Relaxed structures: Na2AgP

In Na2AgP, one Na atom in 16 was replaced by Ca, Cd or Pb. All runs used one cell of 32 atoms, in which the atoms and the lattice relaxed.

Na2AgP (Cmcm), relaxed in r2SCAN+rVV10:
{"group": "Cmcm", "cell": {"a": 8.56, "b": 7.129, "c": 5.531}, "sites": [["Ag", "4a", 0, 0, 0], ["Na", "8g", 0.1754, 0.3585, 0.75], ["P", "4c", 0, 0.2811, 0.25]]}

Ca substituting for Na in Na2AgP (Cmcm), 1 in 16, relaxed in r2SCAN:
32
Lattice="0.0313 7.1336 -5.5844 0.0313 7.1336 5.5844 8.6136 0.0389 5.5844" pbc="T T T"
P 4.383 5.592 -1.488
P 0.037 1.99 -1.381
Na 1.55 4.575 -1.42
Na 2.857 8.167 -1.411
P 0.069 9.123 -1.411
Ag 4.358 10.683 0.014
Na 1.515 2.56 1.396
Na 2.789 6.138 1.396
Na 5.834 6.133 1.396
P 4.335 8.68 1.396
Na 1.549 9.671 1.396
Na 7.157 9.696 1.396
Na 2.695 13.266 1.396
Ag 4.353 3.622 2.805
Ag 8.642 7.16 2.79
Ag 4.358 10.683 2.779
Na 7.167 4.585 4.119
Na 5.873 8.229 4.088
Na 1.55 4.575 4.212
Na 2.857 8.167 4.203
Na 5.842 1.096 4.289
P 4.383 5.592 4.28
Na 7.198 11.719 4.258
Ag 8.609 7.184 5.578
Ag 4.384 10.756 5.571
Ag 8.673 14.294 5.587
P 8.542 5.181 6.981
Ca 5.771 6.174 6.981
P 4.372 8.753 6.981
Na 7.163 9.728 6.981
P 8.632 12.288 6.981
Ag 8.609 7.184 8.383

Ca substituting for Na in Na2AgP (Cmcm), 1 in 16, relaxed in PBEsol:
32
Lattice="0.0296 7.0519 -5.562 0.0296 7.0519 5.562 8.6198 0.0364 5.562" pbc="T T T"
Ag 0.03 7.04 -2.783
P 4.391 5.53 -1.484
P 0.04 1.967 -1.379
Na 1.556 4.53 -1.416
Na 2.851 8.075 -1.403
P 0.069 9.019 -1.402
Ag 4.36 10.56 0.015
Ag 0.06 14.092 0.002
Na 1.52 2.527 1.391
Na 2.775 6.061 1.391
Na 5.845 6.059 1.391
P 4.333 8.577 1.391
Na 1.55 9.552 1.391
Na 7.153 9.574 1.391
Na 2.696 13.109 1.391
Ag 4.355 3.582 2.795
Ag 4.36 10.56 2.766
Na 7.168 4.538 4.108
Na 5.884 8.136 4.079
Na 1.556 4.53 4.197
Na 2.851 8.075 4.184
Na 7.197 11.59 4.235
Na 5.855 1.084 4.264
P 4.391 5.53 4.265
Ag 4.384 10.634 5.548
Ag 8.602 7.095 5.556
P 8.533 5.114 6.953
Ca 5.778 6.098 6.953
P 4.377 8.654 6.953
Na 7.161 9.612 6.953
P 8.638 12.145 6.953
Ag 8.602 7.095 8.349

Ca substituting for Na in Na2AgP (Cmcm), 1 in 16, relaxed in r2SCAN+rVV10:
32
Lattice="0.0263 7.1078 -5.5497 0.0263 7.1078 5.5497 8.5562 0.033 5.5497" pbc="T T T"
P 4.349 5.58 -1.472
P 0.033 1.99 -1.374
Na 1.536 4.56 -1.407
Na 2.83 8.136 -1.401
P 0.059 9.097 -1.401
Ag 4.321 10.645 0.012
Na 1.504 2.546 1.387
Na 2.771 6.111 1.387
Na 5.793 6.108 1.387
P 4.3 8.642 1.387
Na 1.532 9.636 1.387
Na 7.103 9.653 1.387
Na 2.672 13.218 1.387
Ag 4.32 3.605 2.786
Ag 8.578 7.127 2.773
Ag 4.321 10.645 2.763
Na 7.114 4.564 4.092
Na 5.826 8.197 4.065
Na 1.536 4.561 4.182
P 4.349 5.58 4.247
Na 2.83 8.136 4.176
Na 7.141 11.672 4.233
Na 5.8 1.089 4.259
Ag 8.55 7.15 5.544
Ag 4.346 10.713 5.538
Ag 8.604 14.235 5.552
P 8.491 5.143 6.937
Ca 5.736 6.146 6.937
P 4.335 8.708 6.937
Na 7.109 9.684 6.937
P 8.567 12.228 6.937
Ag 8.55 7.15 8.33

Cd substituting for Na in Na2AgP (Cmcm), 1 in 16, relaxed in r2SCAN:
32
Lattice="0.041 7.0714 -5.6041 0.041 7.0714 5.6041 8.5796 0.0512 5.6041" pbc="T T T"
Ag 0.05 7.074 -2.805
P 0.04 2.006 -1.373
Na 1.543 4.545 -1.429
Na 2.861 8.117 -1.357
P 0.081 9.077 -1.429
P 4.314 5.541 -1.29
Ag 0.009 0.002 0.003
Na 1.537 2.529 1.401
Na 2.795 6.096 1.401
Na 5.804 6.102 1.401
P 4.343 8.696 1.401
Na 1.581 9.632 1.401
Na 7.113 9.641 1.401
Na 2.826 13.156 1.401
Ag 4.324 3.485 2.789
Ag 4.414 10.71 2.799
P 4.314 5.541 4.092
Na 5.814 1.022 4.206
Na 1.543 4.545 4.231
Na 7.09 4.587 4.178
Na 2.861 8.117 4.159
Na 5.856 8.093 4.2
Na 7.131 11.658 4.228
Ag 4.373 3.638 5.607
Ag 8.589 7.165 5.597
Ag 4.365 10.557 5.617
P 8.433 5.189 7.005
Cd 5.777 5.979 7.005
P 4.394 8.516 7.005
Na 7.131 9.644 7.005
P 8.646 12.206 7.005
Ag 8.589 7.165 8.413

Cd substituting for Na in Na2AgP (Cmcm), 1 in 16, relaxed in PBEsol:
32
Lattice="0.0401 6.9948 -5.5711 0.0401 6.9948 5.5711 8.5836 0.0495 5.5711" pbc="T T T"
Ag 0.054 6.995 -2.788
P 0.038 1.983 -1.37
Na 1.553 4.499 -1.426
Na 2.851 8.032 -1.358
P 0.079 8.978 -1.416
P 4.327 5.489 -1.319
Na 1.538 2.499 1.393
Na 2.782 6.021 1.393
Na 5.819 6.027 1.393
P 4.341 8.585 1.393
Na 1.583 9.513 1.393
Na 7.107 9.518 1.393
Na 2.829 13.005 1.393
Ag 4.33 3.463 2.777
Ag 4.415 10.578 2.779
P 4.327 5.489 4.104
Na 2.851 8.032 4.143
Na 5.825 1.016 4.175
Na 1.553 4.499 4.212
Na 7.092 4.542 4.164
Na 5.865 8.011 4.182
Na 7.132 11.537 4.193
Ag 4.375 3.584 5.578
Ag 0.054 6.995 5.573
Ag 8.578 7.08 5.565
Ag 4.37 10.457 5.58
P 8.409 5.122 6.964
Cd 5.795 5.95 6.964
P 4.391 8.437 6.964
Na 7.128 9.537 6.964
P 8.651 12.07 6.964
Ag 8.578 7.08 8.362

Cd substituting for Na in Na2AgP (Cmcm), 1 in 16, relaxed in r2SCAN+rVV10:
32
Lattice="0.0384 7.0495 -5.5628 0.0384 7.0495 5.5628 8.5182 0.0483 5.5628" pbc="T T T"
Ag 0.047 7.051 -2.784
P 0.036 2.008 -1.365
Na 1.53 4.533 -1.416
Na 2.837 8.095 -1.351
P 0.075 9.057 -1.416
P 4.285 5.534 -1.291
Na 1.526 2.52 1.391
Na 2.769 6.077 1.391
Na 5.761 6.077 1.391
P 4.31 8.654 1.391
Na 1.566 9.597 1.391
Na 7.063 9.604 1.391
Na 2.799 13.11 1.391
Ag 4.294 3.479 2.771
Ag 4.38 10.67 2.778
Na 7.04 4.572 4.146
P 4.285 5.534 4.072
Na 2.837 8.095 4.133
Na 5.771 1.023 4.18
Na 1.53 4.533 4.197
Na 5.809 8.072 4.164
Na 7.079 11.622 4.198
Ag 4.342 3.621 5.566
Ag 0.047 7.051 5.565
Ag 8.52 7.137 5.557
Ag 4.333 10.528 5.574
P 8.377 5.155 6.953
Cd 5.735 5.963 6.953
P 4.359 8.485 6.953
Na 7.078 9.61 6.953
P 8.579 12.155 6.953
Ag 8.52 7.137 8.35

Pb substituting for Na in Na2AgP (Cmcm), 1 in 16, relaxed in r2SCAN:
32
Lattice="-0.0466 7.1782 -5.5683 -0.0466 7.1782 5.5683 8.6542 -0.0579 5.5683" pbc="T T T"
Na 1.513 4.57 -1.398
P 4.319 5.608 -1.37
Na 2.75 8.222 -1.37
Ag 4.269 3.595 -0.004
Ag -0.023 7.15 0
Na 1.461 2.54 1.392
P 0.029 5.11 1.392
Na 2.789 6.167 1.392
Na 5.805 6.156 1.392
P 4.246 8.754 1.392
Na 1.446 9.743 1.392
Na 7.051 9.69 1.392
P -0.08 12.344 1.392
Na 2.699 13.356 1.392
Ag 4.269 3.595 2.788
Ag 8.603 7.112 2.787
Ag -0.023 7.15 2.785
Ag 4.302 10.771 2.784
Na 7.119 4.519 4.084
Na 5.82 0.998 4.152
P 8.623 1.928 4.157
Na 1.513 4.57 4.182
P 4.319 5.608 4.154
Na 2.75 8.222 4.154
Na 5.773 8.176 4.2
P 8.576 9.107 4.195
Na 7.073 11.698 4.268
Ag 4.349 3.593 5.569
Ag 8.556 14.29 5.565
Pb 5.885 6.011 6.96
P 4.162 8.794 6.96
Na 7.035 9.63 6.96

Pb substituting for Na in Na2AgP (Cmcm), 1 in 16, relaxed in PBEsol:
32
Lattice="-0.0332 7.0799 -5.5533 -0.0332 7.0799 5.5533 8.6559 -0.0409 5.5533" pbc="T T T"
Na 1.525 4.519 -1.396
P 4.332 5.538 -1.381
Na 2.764 8.112 -1.37
Ag 4.289 3.549 -0.005
Ag -0.029 7.056 -0.001
Na 1.485 2.507 1.388
P 0.009 5.045 1.388
Na 2.78 6.076 1.388
Na 5.822 6.067 1.388
P 4.269 8.631 1.388
Na 1.472 9.6 1.388
Na 7.072 9.562 1.388
Na 2.696 13.166 1.388
Ag 4.289 3.549 2.782
Ag 8.62 7.03 2.779
Ag -0.029 7.056 2.777
Ag 4.32 10.624 2.774
Na 7.127 4.486 4.095
Na 2.764 8.112 4.146
Na 5.841 1.004 4.156
P 8.637 1.923 4.151
Na 1.525 4.519 4.173
P 4.332 5.538 4.158
Na 5.808 8.084 4.174
P 8.604 9.003 4.179
Na 7.094 11.566 4.235
Ag 4.353 3.544 5.556
Ag 8.587 14.11 5.551
Pb 5.865 5.966 6.942
P 4.21 8.664 6.942
Na 7.062 9.526 6.942
P 8.592 12.13 6.942

Pb substituting for Na in Na2AgP (Cmcm), 1 in 16, relaxed in r2SCAN+rVV10:
32
Lattice="-0.0469 7.1466 -5.5345 -0.0469 7.1466 5.5345 8.5966 -0.0584 5.5345" pbc="T T T"
Na 1.501 4.552 -1.386
P 4.288 5.594 -1.357
Na 2.729 8.184 -1.362
Ag 4.242 3.575 -0.004
Ag -0.026 7.117 0
Na 1.452 2.521 1.384
P 0.036 5.075 1.384
Na 2.771 6.137 1.384
Na 5.768 6.126 1.384
P 4.219 8.708 1.384
Na 7.007 9.645 1.384
Na 1.435 9.698 1.384
Na 2.674 13.289 1.384
Ag 4.242 3.575 2.771
Ag -0.026 7.117 2.768
Ag 8.545 7.078 2.77
Ag 4.273 10.727 2.767
Na 5.78 1.001 4.134
P 8.564 1.928 4.133
Na 7.071 4.503 4.065
P 4.288 5.594 4.124
Na 2.729 8.184 4.129
Na 1.501 4.552 4.154
Na 5.733 8.148 4.168
P 8.517 9.075 4.169
Na 7.025 11.649 4.237
Ag 4.319 3.58 5.535
Ag 8.498 14.224 5.531
Pb 5.842 5.998 6.918
P 4.135 8.739 6.918
Na 6.989 9.589 6.918
P 8.514 12.218 6.918
